Relaxed point defects in Ba5Hf3C2O10 (Pmma)

Each is one defect in a periodic cell, named by the atoms that it adds and removes. Nearby atoms may have rearranged, and its site needn't be the most stable one. Unless it was free, the lattice is the bulk crystal's, which may come from another functional.

Hf in place of one Ba atom (Ba29C12Hf19O60, charge +2), loosely relaxed in r2SCAN:
120
Lattice="8.3593 -4.1807 0 -8.3593 -8.3614 0 0 0 -19.4297" pbc="T T T"
O -4.188 -8.363 -19.415
O -0.008 -8.363 -19.404
Hf 2.084 -8.367 -19.404
O 4.174 -8.362 -19.415
O -6.275 -6.278 -19.366
O 2.087 -6.273 -19.355
O 0 -4.183 -19.415
Hf 2.09 -4.179 -19.404
O 4.182 -4.184 -19.404
O 2.087 -2.087 -19.366
O 0.003 -0.003 -19.415
Ba -0.023 -10.429 -17.381
O -2.119 -8.367 -17.357
Ba -4.168 -6.25 -17.383
Ba 0.007 -6.276 -17.355
Ba 4.164 -6.271 -17.354
O -2.094 -4.183 -17.365
O 6.292 -4.18 -17.357
Ba -0.02 -2.116 -17.382
Ba 4.195 -2.118 -17.382
O -6.273 -8.363 -17.275
O 2.085 -8.388 -17.268
O 2.086 -4.158 -17.269
O -2.094 -10.454 -15.29
Hf -6.273 -8.363 -15.309
O -2.105 -6.276 -15.282
Hf -2.094 -4.183 -15.264
O -2.084 -2.09 -15.283
Hf -2.101 -8.363 -15.249
O -0.002 -8.378 -15.226
Hf 2.084 -8.375 -15.169
O -4.193 -4.199 -15.221
O 0.006 -4.168 -15.221
Hf 2.089 -4.171 -15.17
O 4.174 -4.167 -15.226
Hf 6.273 -4.184 -15.249
O -8.333 -8.364 -15.146
O -4.213 -8.363 -15.145
O -6.271 -6.306 -15.058
O 2.085 -6.273 -15.13
O 2.084 -2.059 -15.06
Ba -4.047 -10.494 -13.271
Ba -0.142 -10.413 -13.275
Ba -0.083 -6.273 -13.291
Ba 4.255 -6.272 -13.294
Ba -4.035 -6.23 -13.263
Ba -0.153 -2.136 -13.267
O -2.079 -8.391 -13.217
O -2.095 -4.183 -13.234
O 6.249 -4.156 -13.218
O 2.081 -8.389 -13.027
O 2.09 -4.156 -13.028
O -6.276 -8.362 -12.754
Hf -6.284 -8.368 -10.885
Ba 2.07 -8.361 -10.412
Ba 2.104 -4.183 -10.414
C 0.039 -6.26 -10.333
C 4.137 -6.285 -10.333
C 0.535 -11.028 -10.202
C -4.74 -9.883 -10.199
C -4.783 -6.849 -10.18
C 0.567 -1.528 -10.193
C -0.148 -10.311 -9.435
C -4.134 -6.129 -9.39
C -0.033 -2.235 -9.354
C 4.336 -2.223 -9.45
C -0.103 -6.306 -9.088
C 4.278 -6.239 -9.087
Ba -2.197 -8.314 -8.957
Ba 6.369 -4.229 -8.955
Ba -2.088 -4.181 -8.882
O -2.144 -8.368 -6.384
O 6.317 -4.177 -6.384
O -2.095 -4.186 -6.347
Ba 0.112 -10.444 -6.166
O -6.271 -8.363 -6.186
O 2.094 -8.391 -6.187
Ba -4.308 -6.267 -6.15
O 2.084 -4.156 -6.186
Ba 4.063 -2.101 -6.168
Ba 0.104 -6.272 -6.118
Ba 4.072 -6.272 -6.117
Ba 0.123 -2.1 -6.145
O -2.093 -10.454 -4.275
Hf -2.103 -8.366 -4.251
O -2.094 -6.276 -4.26
O 6.268 -6.271 -4.261
Hf 6.277 -4.181 -4.251
Hf -6.272 -8.363 -4.178
O -4.179 -8.365 -4.185
O -0.015 -8.375 -4.207
Hf 2.085 -8.367 -4.164
O -4.178 -4.195 -4.176
Hf -2.092 -4.183 -4.236
O -0.007 -4.173 -4.176
Hf 2.089 -4.18 -4.163
O 4.19 -4.17 -4.205
O 8.353 -4.181 -4.186
O -6.272 -6.275 -4.126
O 2.088 -6.273 -4.118
O 2.089 -2.091 -4.126
Ba -0.02 -10.447 -2.08
O -2.094 -8.369 -2.123
Ba -4.168 -6.269 -2.075
Ba -0.012 -6.277 -2.066
Ba 4.186 -6.27 -2.066
O -2.093 -4.184 -2.116
O 6.268 -4.177 -2.123
Ba -0.019 -2.097 -2.078
Ba 4.193 -2.099 -2.077
O -6.273 -8.364 -2.048
O 2.074 -8.367 -2.039
O 2.099 -4.179 -2.039
O -2.092 -10.454 -0.016
Hf -6.272 -8.363 -0.022
Hf -2.1 -8.36 -0.02
O -2.096 -6.273 -0.019
Hf -2.093 -4.183 -0.023
Hf 6.273 -4.185 -0.02
O -2.09 -2.093 -0.018

Hf in place of one Ba atom (Ba29C12Hf19O60, charge -2), relaxed in r2SCAN:
120
Lattice="8.3593 -4.1807 0 -8.3593 -8.3614 0 0 0 -19.4297" pbc="T T T"
O -2.082 -10.456 -19.426
O 2.077 -10.46 -19.403
O -8.354 -8.361 -19.388
Hf -6.259 -8.366 -19.419
O -4.179 -8.358 -19.427
O 0.006 -8.359 -19.377
Hf 2.103 -8.367 -19.426
O -2.085 -6.27 -19.403
O 2.094 -6.268 -19.368
O 0.001 -4.178 -19.38
O 4.188 -4.177 -19.42
O 2.092 -2.081 -19.394
Ba 0.01 -10.489 -17.356
O -2.154 -8.427 -17.367
Ba -4.207 -6.285 -17.372
Ba 0.008 -6.268 -17.428
Ba 4.203 -6.252 -17.363
Ba 0.003 -2.057 -17.359
Ba -4.173 -10.453 -17.305
O 2.232 -8.438 -17.321
O 6.239 -4.179 -17.304
O -2.216 -4.095 -17.338
O 2.145 -4.097 -17.337
O -6.213 -8.365 -17.243
O 0.034 -8.446 -15.577
O -2.194 -6.262 -15.589
O 2.191 -6.27 -15.548
O -0.025 -4.087 -15.55
Hf -1.981 -8.286 -15.309
Hf -2.043 -4.247 -15.26
Hf 1.991 -4.246 -15.276
Hf 2.045 -8.294 -15.237
O 0.013 -0.007 -15.211
O -2.079 -10.399 -15.143
O -4.12 -8.379 -15.051
Hf -6.259 -8.349 -15.093
O 4.122 -4.158 -15.101
Hf 6.274 -4.196 -15.135
O -2.124 -2.126 -15.096
O -6.236 -6.238 -15.042
O 2.098 -2.128 -15.042
O -4.174 -4.18 -14.896
O -1.481 -7.76 -13.339
O 1.485 -7.752 -13.27
O -1.505 -4.792 -13.28
O 1.498 -4.779 -13.268
Ba 4.251 -2.13 -13.277
Ba -0.034 -10.347 -13.236
Ba -3.91 -6.332 -13.244
Ba 3.991 -6.188 -13.247
O 6.278 -4.107 -13.163
Ba -0.051 -2.204 -13.237
O -6.294 -8.377 -13.038
Hf 0.001 -6.271 -12.783
C -0.038 -6.292 -10.621
C -4.211 -10.418 -10.364
Ba -6.292 -8.378 -10.407
C -4.248 -6.313 -10.356
C 4.232 -6.313 -10.384
C 0.022 -2.109 -10.359
C -0.019 -10.487 -10.332
Ba 1.992 -8.253 -9.883
Ba 1.991 -4.307 -9.859
Ba -2.011 -4.287 -9.839
C -0.006 -6.307 -9.282
Ba -2.076 -8.293 -9.182
C -0.065 -10.45 -9.075
C 4.168 -6.287 -9.117
C -4.222 -6.208 -9.097
Ba 6.254 -4.231 -9.113
C 4.229 -2.154 -9.107
C -0.007 -2.103 -9.096
Ba 0.059 -6.215 -6.382
O -2.111 -8.332 -6.324
O 6.284 -4.209 -6.321
Ba 0.09 -10.451 -6.169
O -6.262 -8.361 -6.187
O 2.116 -8.369 -6.212
Ba 4.143 -6.327 -6.211
Ba -4.22 -6.224 -6.197
O -2.096 -4.179 -6.235
O 2.071 -4.173 -6.223
Ba 0.042 -2.126 -6.19
Ba 4.092 -2.085 -6.181
Hf -2.084 -8.35 -4.274
Hf 6.27 -4.184 -4.257
O -0.005 -12.537 -4.159
O -2.09 -10.452 -4.216
Hf -6.264 -8.362 -4.198
O -4.171 -8.367 -4.154
O -0.007 -8.372 -4.183
Hf 2.081 -8.348 -4.204
O -2.096 -6.277 -4.158
O 6.273 -6.265 -4.16
Hf -2.081 -4.189 -4.238
Hf 2.088 -4.193 -4.214
O 4.188 -4.174 -4.178
O 4.179 -8.359 -4.128
O -6.266 -6.268 -4.119
O 2.1 -6.27 -4.128
O 0.004 -4.176 -4.145
O 2.092 -2.094 -4.125
Ba -0.004 -10.452 -2.094
Ba -4.167 -10.45 -2.106
O -2.072 -8.372 -2.088
O 2.059 -8.354 -2.052
Ba -4.17 -6.269 -2.107
Ba -0.006 -6.27 -2.113
Ba 4.193 -6.268 -2.103
O -2.066 -4.181 -2.067
O 2.095 -4.183 -2.056
O 6.274 -4.161 -2.083
Ba -0.005 -2.087 -2.094
O -6.275 -8.364 -2.039
Hf -2.089 -8.37 -0.019
O -4.177 -4.181 -0.05
Hf -2.096 -4.171 -0.012
Hf 2.098 -4.168 -0.003
Hf 6.269 -4.174 -0.008
O -2.073 -2.078 -0.008

Hf in place of one Ba atom (Ba29C12Hf19O60, charge -4), loosely relaxed in r2SCAN:
120
Lattice="8.3593 -4.1807 0 -8.3593 -8.3614 0 0 0 -19.4297" pbc="T T T"
O 0.007 -12.515 -19.412
O 2.075 -10.424 -19.416
Hf -6.264 -8.334 -19.414
O -0.007 -8.332 -19.388
Hf 2.079 -8.336 -19.426
O 4.166 -8.336 -19.421
O -2.096 -6.249 -19.406
O 2.083 -6.249 -19.388
Hf -2.096 -4.154 -19.414
O -0.006 -4.151 -19.426
Hf 2.088 -4.156 -19.41
O 4.183 -4.154 -19.416
O 2.094 -2.057 -19.408
O 6.292 -4.109 -17.37
Ba 0.004 -10.447 -17.324
O -2.131 -8.36 -17.33
O 2.089 -8.379 -17.322
O -6.216 -8.289 -17.306
Ba -4.191 -6.227 -17.323
Ba -0.005 -6.207 -17.31
Ba 4.181 -6.242 -17.324
O -2.128 -4.136 -17.347
O 2.068 -4.123 -17.35
Ba 0.004 -2.073 -17.325
Ba 4.161 -2.082 -17.317
O -0.008 -8.325 -15.365
O -2.191 -6.229 -15.381
O 2.164 -6.232 -15.372
O -8.349 -8.36 -15.292
Hf -2.047 -8.304 -15.258
O 6.239 -6.245 -15.339
O -0.012 -4.079 -15.29
O 4.185 -4.13 -15.346
O 2.105 -2.05 -15.285
O -2.077 -10.394 -15.199
Hf -6.265 -8.352 -15.15
Hf 2.049 -8.3 -15.233
O 4.121 -8.344 -15.198
Hf -2.078 -4.178 -15.167
Hf 2.059 -4.19 -15.168
Hf 6.256 -4.179 -15.239
O 2.086 -10.407 -15.127
O -4.151 -8.339 -15.111
Ba -4.057 -6.242 -13.251
Ba 4.176 -2.159 -13.26
O -1.775 -8.093 -13.161
Ba 4.175 -6.224 -13.235
O 6.237 -4.198 -13.241
O -2.271 -4.027 -13.189
O 2.289 -4.023 -13.192
Ba -0.054 -2.184 -13.232
Ba -0.054 -10.668 -13.148
O -6.329 -8.397 -13.099
O 1.75 -8.098 -13.139
Hf -0.019 -7.31 -12.519
C 0.009 -6.528 -10.546
C -4.183 -6.368 -10.391
C 4.218 -6.384 -10.359
C 0.027 -2.143 -10.391
C -0.031 -10.663 -10.296
C 4.173 -2.125 -10.349
Ba -6.276 -8.419 -10.162
Ba -1.977 -4.377 -10.095
Ba 1.978 -4.387 -10.122
Ba 1.973 -8.411 -9.675
Ba -1.958 -8.375 -9.606
C 0.03 -6.292 -9.218
C -4.191 -6.352 -9.125
C 4.21 -6.369 -9.097
Ba 6.281 -4.279 -9.1
C 0.007 -2.173 -9.126
C 4.184 -2.238 -9.094
C -0.002 -10.604 -9.023
Ba 0.009 -6.208 -6.424
O -2.101 -8.334 -6.258
O 6.259 -4.211 -6.312
Ba -4.235 -10.419 -6.188
Ba 0.058 -10.429 -6.193
O -6.219 -8.376 -6.196
O 2.099 -8.37 -6.226
Ba -4.168 -6.259 -6.245
Ba 4.139 -6.316 -6.201
O -2.083 -4.169 -6.206
O 2.07 -4.145 -6.195
Ba 0.05 -2.15 -6.223
Hf -2.079 -8.336 -4.254
Hf 6.27 -4.174 -4.253
O -0.001 -12.529 -4.178
O -2.09 -10.445 -4.189
Hf -6.261 -8.349 -4.203
Hf 2.08 -8.34 -4.219
Hf -2.085 -4.176 -4.216
Hf 2.084 -4.179 -4.202
O 4.187 -4.165 -4.17
O 2.093 -10.437 -4.128
O -4.171 -8.351 -4.129
O 0.001 -8.359 -4.149
O 4.173 -8.343 -4.141
O -2.102 -6.259 -4.128
O 2.104 -6.26 -4.13
O 6.268 -6.251 -4.148
O 0 -4.152 -4.104
O 2.094 -2.077 -4.103
Ba -4.176 -10.436 -2.097
Ba -0.005 -10.433 -2.093
O -2.075 -8.349 -2.068
O 2.071 -8.337 -2.056
Ba 4.183 -6.255 -2.095
Ba -4.179 -6.247 -2.098
Ba -0.006 -6.249 -2.097
O -2.108 -4.16 -2.056
O 2.107 -4.172 -2.053
O 6.279 -4.15 -2.092
Ba 0.002 -2.075 -2.086
O -6.277 -8.333 -2.05
O -2.086 -10.423 -0.008
O -4.178 -8.329 -0.001
Hf -2.092 -8.338 -0.006
O 6.266 -6.238 -0.005
Hf 6.273 -4.153 -0.006

Hf in place of one Ba atom (Ba29C12Hf19O60, charge +1, atomic moments summing to 0.4 μB), relaxed in r2SCAN:
120
Lattice="8.3593 -4.1807 0 -8.3593 -8.3614 0 0 0 -19.4297" pbc="T T T"
O -4.189 -8.363 -19.411
O -0.009 -8.363 -19.403
Hf 2.084 -8.367 -19.403
O 4.174 -8.363 -19.417
O -6.274 -6.279 -19.366
O 2.087 -6.273 -19.361
O -0.002 -4.183 -19.416
Hf 2.089 -4.179 -19.403
O 4.181 -4.184 -19.404
O 2.088 -2.087 -19.367
O 0.002 -0.002 -19.411
Ba -0.02 -10.43 -17.367
O -2.119 -8.367 -17.353
Ba -4.167 -6.251 -17.367
O -2.094 -4.183 -17.36
O 6.291 -4.18 -17.353
Ba -0.02 -2.115 -17.368
Ba 4.193 -2.116 -17.366
O -6.273 -8.363 -17.264
O 2.088 -8.39 -17.276
Ba 0.01 -6.275 -17.344
Ba 4.163 -6.272 -17.343
O 2.085 -4.156 -17.276
O -2.093 -10.454 -15.283
Hf -6.273 -8.363 -15.283
O -2.103 -6.276 -15.277
O -2.084 -2.09 -15.278
Hf -2.098 -8.363 -15.234
O -0.001 -8.38 -15.229
Hf 2.084 -8.375 -15.158
O -4.192 -4.198 -15.22
Hf -2.094 -4.183 -15.246
O 0.005 -4.167 -15.22
Hf 2.089 -4.172 -15.158
O 4.174 -4.166 -15.229
Hf 6.27 -4.183 -15.234
O -8.336 -8.363 -15.14
O -4.21 -8.363 -15.14
O -6.27 -6.303 -15.067
O 2.086 -6.273 -15.147
O 2.083 -2.062 -15.067
Ba -0.072 -6.274 -13.274
Ba 4.245 -6.273 -13.275
Ba -4.065 -10.481 -13.238
Ba -0.122 -10.426 -13.238
O -2.069 -8.393 -13.207
Ba -4.049 -6.241 -13.231
O -2.094 -4.183 -13.22
O 6.24 -4.153 -13.208
Ba -0.138 -2.125 -13.234
O 2.08 -8.375 -13.044
O 2.093 -4.169 -13.044
O -6.273 -8.362 -12.785
Hf -6.279 -8.365 -10.887
Ba 2.061 -8.407 -10.359
Ba 2.113 -4.139 -10.359
C 0.047 -6.255 -10.331
C 4.128 -6.29 -10.33
C 0.53 -11.031 -10.191
C -4.724 -9.875 -10.189
C -4.769 -6.844 -10.174
C 0.57 -1.528 -10.182
C 4.323 -2.275 -9.456
C -0.146 -10.269 -9.446
C -4.142 -6.103 -9.372
C -0.032 -2.256 -9.349
C -0.107 -6.311 -9.087
C 4.281 -6.233 -9.087
Ba -2.246 -8.328 -9.026
Ba 6.42 -4.217 -9.024
Ba -2.09 -4.18 -8.926
O -2.159 -8.374 -6.375
O 6.331 -4.173 -6.374
O -2.094 -4.185 -6.343
Ba 0.104 -10.432 -6.206
O -6.272 -8.363 -6.192
O 2.094 -8.384 -6.195
Ba -4.302 -6.261 -6.184
O 2.081 -4.163 -6.194
Ba 0.116 -2.104 -6.182
Ba 4.07 -2.114 -6.206
Ba 0.094 -6.276 -6.141
Ba 4.079 -6.269 -6.14
O -2.093 -10.454 -4.265
Hf -2.107 -8.368 -4.266
O -2.093 -6.276 -4.255
O 6.266 -6.271 -4.255
Hf 6.28 -4.179 -4.265
Hf -6.272 -8.363 -4.187
O -4.181 -8.364 -4.183
O -0.017 -8.374 -4.213
Hf 2.084 -8.367 -4.175
O -4.178 -4.193 -4.179
Hf -2.093 -4.183 -4.246
O -0.008 -4.174 -4.18
Hf 2.089 -4.18 -4.175
O 4.19 -4.172 -4.211
O 8.354 -4.181 -4.183
O -6.273 -6.274 -4.135
O 2.087 -6.273 -4.121
O 2.088 -2.091 -4.134
Ba -0.022 -10.447 -2.089
O -2.094 -8.368 -2.119
Ba -4.168 -6.27 -2.085
Ba -0.013 -6.277 -2.072
Ba 4.186 -6.27 -2.074
O -2.093 -4.184 -2.113
O 6.267 -4.179 -2.118
Ba -0.019 -2.096 -2.084
Ba 4.195 -2.099 -2.09
O -6.273 -8.364 -2.046
O 2.072 -8.369 -2.044
O 2.101 -4.177 -2.044
O -2.094 -10.454 -0.012
Hf -6.273 -8.363 -0.016
Hf -2.1 -8.361 -0.017
O -2.096 -6.273 -0.015
Hf -2.093 -4.183 -0.018
Hf 6.273 -4.186 -0.017
O -2.091 -2.093 -0.015

Hf in place of one Ba atom (Ba29C12Hf19O60, charge -3, atomic moments summing to 0.6 μB), loosely relaxed in r2SCAN:
120
Lattice="8.3593 -4.1807 0 -8.3593 -8.3614 0 0 0 -19.4297" pbc="T T T"
O 0.008 -12.512 -19.399
O -2.086 -10.425 -19.418
O 2.077 -10.425 -19.388
Hf -6.262 -8.335 -19.41
O -4.176 -8.331 -19.398
O -0.007 -8.335 -19.393
Hf 2.078 -8.336 -19.421
O 4.164 -8.339 -19.39
O -2.094 -6.251 -19.396
O 2.082 -6.251 -19.373
O 6.272 -6.241 -19.416
Hf -2.097 -4.156 -19.41
O -0.006 -4.156 -19.409
Hf 2.089 -4.159 -19.403
O 4.184 -4.156 -19.4
O 2.091 -2.059 -19.387
O 6.294 -4.119 -17.361
Ba 0.001 -10.448 -17.334
O -2.09 -8.35 -17.311
O 2.053 -8.373 -17.297
O -6.222 -8.297 -17.289
Ba -4.183 -6.226 -17.335
Ba 0 -6.212 -17.307
Ba 4.183 -6.245 -17.329
O -2.121 -4.15 -17.328
O 2.072 -4.131 -17.328
Ba 0.003 -2.082 -17.324
Ba 4.158 -2.09 -17.33
O -8.345 -8.358 -15.268
Hf -2.065 -8.311 -15.256
O -2.19 -6.234 -15.334
O 2.172 -6.232 -15.325
O 6.238 -6.249 -15.32
O -0.008 -4.079 -15.267
O 4.188 -4.126 -15.322
O 2.108 -2.05 -15.254
O -2.067 -10.396 -15.21
Hf -6.266 -8.353 -15.164
O -0.011 -8.256 -15.213
Hf 2.064 -8.305 -15.229
O 4.129 -8.344 -15.176
Hf -2.069 -4.185 -15.16
Hf 2.062 -4.19 -15.156
Hf 6.259 -4.179 -15.247
O 2.077 -10.408 -15.128
O -4.156 -8.342 -15.109
Ba -4.089 -6.24 -13.267
Ba 4.195 -6.219 -13.258
Ba 4.205 -2.156 -13.269
Ba -0.055 -2.124 -13.288
Ba -0.067 -10.642 -13.186
O 6.256 -4.19 -13.243
O -2.244 -4.025 -13.159
O 2.28 -4.024 -13.161
O -6.324 -8.38 -13.082
O -1.821 -8.151 -13.132
O 1.786 -8.147 -13.114
Hf -0.02 -7.307 -12.686
C -0.006 -6.588 -10.667
C -4.191 -6.356 -10.395
C 4.231 -6.389 -10.371
C 0.054 -2.157 -10.384
C 4.152 -2.125 -10.353
C -0.021 -10.654 -10.296
Ba -6.256 -8.409 -10.313
Ba 1.998 -4.409 -10.309
Ba -1.984 -4.388 -10.243
Ba 1.995 -8.399 -9.762
Ba -1.99 -8.372 -9.695
C 0.029 -6.323 -9.346
C -4.177 -6.332 -9.13
C 4.211 -6.342 -9.111
C 4.175 -2.268 -9.101
C -0.01 -2.144 -9.129
C -0.029 -10.567 -9.032
Ba 6.26 -4.266 -8.995
Ba 0.006 -6.224 -6.462
O 6.275 -4.21 -6.312
Ba -4.246 -10.41 -6.179
Ba 0.056 -10.405 -6.17
O -6.238 -8.379 -6.187
O -2.1 -8.317 -6.247
O 2.094 -8.343 -6.217
Ba -4.168 -6.261 -6.232
Ba 4.126 -6.316 -6.184
O -2.067 -4.184 -6.202
O 2.046 -4.161 -6.183
Ba 0.054 -2.154 -6.173
O -0.004 -12.528 -4.167
O -2.094 -10.444 -4.191
Hf -6.265 -8.345 -4.195
Hf -2.081 -8.331 -4.244
Hf 2.077 -8.336 -4.206
O 6.264 -6.251 -4.152
Hf -2.082 -4.181 -4.211
Hf 2.079 -4.185 -4.192
O 4.186 -4.163 -4.176
Hf 6.269 -4.173 -4.24
O 2.091 -10.434 -4.128
O -4.175 -8.352 -4.132
O -0.001 -8.36 -4.14
O 4.173 -8.342 -4.145
O -2.106 -6.258 -4.11
O 2.111 -6.26 -4.102
O -0.001 -4.148 -4.087
O 2.095 -2.078 -4.099
Ba -4.178 -10.435 -2.089
Ba -0.006 -10.432 -2.092
O -2.083 -8.355 -2.057
Ba 4.187 -6.257 -2.084
Ba -4.177 -6.247 -2.093
Ba -0.008 -6.249 -2.099
O 6.273 -4.151 -2.085
Ba -0.001 -2.078 -2.083
O -6.27 -8.331 -2.036
O 2.081 -8.344 -2.04
O -2.115 -4.156 -2.045
O 2.109 -4.168 -2.037
Hf -2.091 -8.34 -0.008
Hf 6.272 -4.155 -0.005

Hf in place of one C atom (Ba30C11Hf19O60, charge +2), relaxed in r2SCAN:
120
Lattice="8.3593 -4.1807 0 -8.3593 -8.3614 0 0 0 -19.4297" pbc="T T T"
O -2.081 -10.452 -19.368
O -8.355 -8.356 -19.389
O -4.166 -8.367 -19.382
O 0.001 -8.364 -19.398
Hf 2.101 -8.355 -19.424
O -6.257 -6.269 -19.375
O -2.08 -6.273 -19.4
O 2.097 -6.271 -19.386
O -4.17 -4.181 -19.398
O 0.011 -4.183 -19.398
Hf 2.101 -4.186 -19.421
O 4.196 -4.174 -19.393
O -2.08 -2.087 -19.4
O 2.09 -2.092 -19.374
Ba 0.02 -10.44 -17.423
Ba -4.174 -6.259 -17.374
Ba -0.002 -6.269 -17.378
Ba 4.193 -6.273 -17.381
Ba 0 -2.105 -17.371
Ba 4.162 -2.099 -17.418
O -6.269 -8.359 -17.314
O -2.075 -8.328 -17.294
O 2.073 -8.333 -17.304
O -2.086 -4.181 -17.324
O 2.114 -4.211 -17.299
O 6.258 -4.213 -17.29
O -2.097 -10.451 -15.367
Hf -6.275 -8.358 -15.275
Hf -2.082 -8.411 -15.296
O 4.181 -8.336 -15.259
O -6.212 -6.266 -15.283
O -0.006 -4.209 -15.256
Hf 6.26 -4.13 -15.292
O 2.017 -2.094 -15.279
O -0.015 -12.517 -15.199
O -4.17 -8.37 -15.193
O -0.004 -8.356 -15.173
Hf 2.121 -8.331 -15.244
O 2.085 -6.273 -15.173
Hf -2.091 -4.181 -15.217
Hf 2.057 -4.216 -15.235
O 4.181 -4.196 -15.16
O -2.104 -6.322 -15.123
O 6.273 -6.22 -15.114
Ba 0.276 -10.441 -13.457
Ba 3.909 -2.081 -13.485
Ba 4.213 -6.343 -13.251
Ba -4.118 -6.233 -13.259
Ba -0.06 -6.23 -13.267
Ba -0.074 -2.131 -13.276
O -2.095 -4.187 -13.211
O 2.153 -8.408 -13.111
O -6.296 -8.344 -13.136
O 2.008 -4.154 -13.102
O -2.074 -8.887 -12.919
O 6.273 -3.625 -12.904
Hf -2.084 -10.433 -11.596
C -4.157 -10.388 -10.55
Ba 1.878 -8.469 -10.409
Ba -6.492 -8.231 -10.449
Ba 2.147 -4.186 -10.404
C -0.5 -10.452 -10.28
C 4.067 -6.352 -10.31
C -4.321 -6.293 -10.317
C 0.062 -6.189 -10.319
C 0.084 -2.152 -10.313
C -3.843 -10.458 -9.33
C -4.172 -6.305 -9.071
C 0.012 -6.187 -9.066
C 4.233 -6.236 -9.071
C 0.045 -2.185 -9.06
Ba -2.133 -4.187 -8.988
Ba -1.976 -8.261 -8.86
Ba 6.419 -4.277 -8.854
O -2.02 -8.407 -6.298
O -2.088 -4.184 -6.323
O 6.332 -4.134 -6.294
O -6.273 -8.365 -6.177
O 2.077 -8.386 -6.165
O 2.139 -4.159 -6.159
Ba 4.11 -2.1 -6.153
Ba 0.128 -10.45 -6.119
Ba -4.266 -6.26 -6.112
Ba 4.091 -6.28 -6.115
Ba 0.134 -6.243 -6.102
Ba 0.133 -2.12 -6.097
O -2.066 -10.452 -4.18
Hf -6.249 -8.366 -4.163
O -4.151 -8.368 -4.177
Hf -2.067 -8.366 -4.225
Hf 2.102 -8.363 -4.151
O -2.067 -6.274 -4.199
O -4.159 -4.186 -4.152
Hf -2.075 -4.181 -4.232
O 0.016 -4.179 -4.156
O 4.217 -4.173 -4.152
Hf 6.298 -4.178 -4.222
O -2.071 -2.089 -4.199
O -8.342 -8.357 -4.137
O 0.011 -8.371 -4.133
O -6.26 -6.275 -4.1
O 2.112 -6.271 -4.099
Hf 2.124 -4.178 -4.149
O 2.121 -2.09 -4.088
Ba -4.159 -10.45 -2.075
Ba 0.014 -10.449 -2.078
O -2.088 -8.365 -2.073
Ba -4.157 -6.264 -2.071
Ba 0.006 -6.264 -2.074
Ba 4.205 -6.278 -2.069
O -2.076 -4.181 -2.083
O 6.287 -4.176 -2.07
Ba 0.007 -2.099 -2.069
O -6.244 -8.358 -2.038
O 2.104 -8.365 -2.034
O 2.112 -4.18 -2.033
Hf -6.259 -8.361 -0.002
Hf -2.083 -8.358 -0.028
Hf -2.081 -4.179 -0.006
Hf 6.279 -4.185 -0.025
